Relaxed surfaces of ZnIn2Te4 (I-4)

Miller indices refer to the conventional cell with roughly a = 6.1 Å, c = 12.2 Å. A slab's termination, or an adsorbate's site, needn't be the most stable one. Unless it was free, the lattice is the bulk crystal's, which may come from another functional.

A (102) slab (10 In, 20 Te and 5 Zn atoms), relaxed in r2SCAN+rVV10 with the first 7 atoms held:
35
Lattice="6.1551 0 0 0 17.4353 0 0 0 23.4101" pbc="T T F"
Te 4.525 6.66 11.529
In 0 0.026 11.753
In 0 4.385 11.753
Zn 0 8.744 11.753
Te 4.842 11.052 11.752
Te 4.708 15.059 11.849
Te 4.39 2.205 11.881
Te 4.798 6.507 6.549
Te 4.588 15.197 7.135
Te 4.532 10.937 7.215
Te 4.391 2.026 7.286
In 5.721 4.257 7.854
In 5.811 8.575 7.923
Zn 5.757 13.157 7.989
Te 1.366 0.099 9.309
In 3.159 15.383 9.448
Zn 3.092 2.112 9.52
Te 1.743 4.493 9.55
In 3.015 10.942 9.623
Te 1.728 8.442 9.722
Te 1.369 13.148 9.853
Te 1.578 13.175 13.65
Te 1.809 0.226 13.919
Zn 3.063 15.338 13.905
Te 1.632 4.147 14.007
In 3.081 6.593 14.02
In 3.113 10.745 13.987
Te 1.21 8.717 14.131
In 5.764 13.094 15.524
In 5.815 0.294 15.647
Zn 5.742 4.449 15.611
Te 4.675 6.664 16.212
Te 4.383 15.392 16.263
Te 4.537 10.863 16.374
Te 4.695 2.407 16.775

A (100) slab (12 In, 24 Te and 6 Zn atoms), relaxed in r2SCAN+rVV10 with the first 14 atoms held:
42
Lattice="6.1551 0 0 0 12.3472 0 0 0 33.2568" pbc="T T F"
Te 1.313 1.634 13.642
Te 4.708 4.54 13.777
In 3.078 0 15.09
Zn 3.078 6.174 15.09
In 0 9.26 15.09
Te 1.448 4.54 16.403
Te 4.842 1.634 16.537
Te 4.39 7.808 16.72
Te 1.63 10.713 16.854
Zn 0 0 18.167
In 3.078 3.087 18.167
In 0 6.174 18.167
Te 4.525 10.713 19.48
Te 1.765 7.808 19.615
Te 1.611 7.521 7.133
Te 4.675 10.915 7.067
In 0.017 9.151 8.592
Zn 2.697 6.662 9.227
In 3.456 11.825 9.276
Te 1.463 4.551 10.21
Te 4.822 1.658 10.339
Te 4.496 7.917 10.581
Te 1.448 10.622 10.672
Zn 6.154 0.044 12.012
In 3.062 3.103 12.01
In 6.141 6.162 12
Te 4.521 10.732 13.325
Te 1.764 7.792 13.46
Te 1.314 1.618 19.796
Te 4.711 4.558 19.932
Zn 3.079 6.218 21.245
In 0.015 9.277 21.246
In 3.092 12.335 21.257
Te 1.629 4.449 22.585
Te 4.737 1.744 22.676
Te 4.411 7.831 22.917
Te 1.614 10.725 23.047
Zn 0.381 0.488 24.03
In 5.777 5.651 23.98
In 3.06 2.978 24.665
Te 1.466 1.348 26.124
Te 4.557 4.741 26.19
